Relaxed structures: CaYS2

In CaYS2, every Y atom was replaced by Sc, La or Lu. Each began in the structure of CaYS2, and the atoms and the lattice relaxed within its symmetry.

CaYS2 (P4/mmm), relaxed in TM (VASP):
{"group": "P4/mmm", "cell": {"a": 3.933, "c": 5.565}, "sites": [["Ca", "1a", 0, 0, 0], ["S", "1b", 0, 0, 0.5], ["S", "1c", 0.5, 0.5, 0], ["Y", "1d", 0.5, 0.5, 0.5]]}

CaScS2 (P4/mmm), relaxed in PBEsol (our DFT code):
{"group": "P4/mmm", "cell": {"a": 3.794, "c": 5.362}, "sites": [["Ca", "1a", 0, 0, 0], ["S", "1b", 0, 0, 0.5], ["S", "1c", 0.5, 0.5, 0], ["Sc", "1d", 0.5, 0.5, 0.5]]}

CaScS2 (P4/mmm), relaxed in TM (VASP):
{"group": "P4/mmm", "cell": {"a": 3.827, "c": 5.41}, "sites": [["Ca", "1a", 0, 0, 0], ["S", "1b", 0, 0, 0.5], ["S", "1c", 0.5, 0.5, 0], ["Sc", "1d", 0.5, 0.5, 0.5]]}

CaScS2 (P4/mmm), relaxed in LAK (VASP):
{"group": "P4/mmm", "cell": {"a": 3.877, "c": 5.488}, "sites": [["Ca", "1a", 0, 0, 0], ["S", "1b", 0, 0, 0.5], ["S", "1c", 0.5, 0.5, 0], ["Sc", "1d", 0.5, 0.5, 0.5]]}

CaLaS2 (P4/mmm), relaxed in TM (VASP):
{"group": "P4/mmm", "cell": {"a": 4.082, "c": 5.789}, "sites": [["Ca", "1a", 0, 0, 0], ["La", "1d", 0.5, 0.5, 0.5], ["S", "1b", 0, 0, 0.5], ["S", "1c", 0.5, 0.5, 0]]}

CaLuS2 (P4/mmm), relaxed in TM (VASP):
{"group": "P4/mmm", "cell": {"a": 3.866, "c": 5.471}, "sites": [["Ca", "1a", 0, 0, 0], ["Lu", "1d", 0.5, 0.5, 0.5], ["S", "1b", 0, 0, 0.5], ["S", "1c", 0.5, 0.5, 0]]}

CaScS2 (P4/mmm), held on the lattice of CaYS2, relaxed in r2SCAN (our DFT code):
{"group": "P4/mmm", "cell": {"a": 3.948, "c": 5.591}, "sites": [["Ca", "1a", 0, 0, 0], ["S", "1b", 0, 0, 0.5], ["S", "1c", 0.5, 0.5, 0], ["Sc", "1d", 0.5, 0.5, 0.5]]}

CaScS2 (P4/mmm), held on the lattice of CaYS2, relaxed in PBEsol (our DFT code):
{"group": "P4/mmm", "cell": {"a": 3.901, "c": 5.521}, "sites": [["Ca", "1a", 0, 0, 0], ["S", "1b", 0, 0, 0.5], ["S", "1c", 0.5, 0.5, 0], ["Sc", "1d", 0.5, 0.5, 0.5]]}

CaScS2 (P4/mmm), held on the lattice of CaYS2, relaxed in TM (VASP):
{"group": "P4/mmm", "cell": {"a": 3.933, "c": 5.565}, "sites": [["Ca", "1a", 0, 0, 0], ["S", "1b", 0, 0, 0.5], ["S", "1c", 0.5, 0.5, 0], ["Sc", "1d", 0.5, 0.5, 0.5]]}

CaScS2 (P4/mmm), held on the lattice of CaYS2, relaxed in LAK (VASP):
{"group": "P4/mmm", "cell": {"a": 3.979, "c": 5.638}, "sites": [["Ca", "1a", 0, 0, 0], ["S", "1b", 0, 0, 0.5], ["S", "1c", 0.5, 0.5, 0], ["Sc", "1d", 0.5, 0.5, 0.5]]}
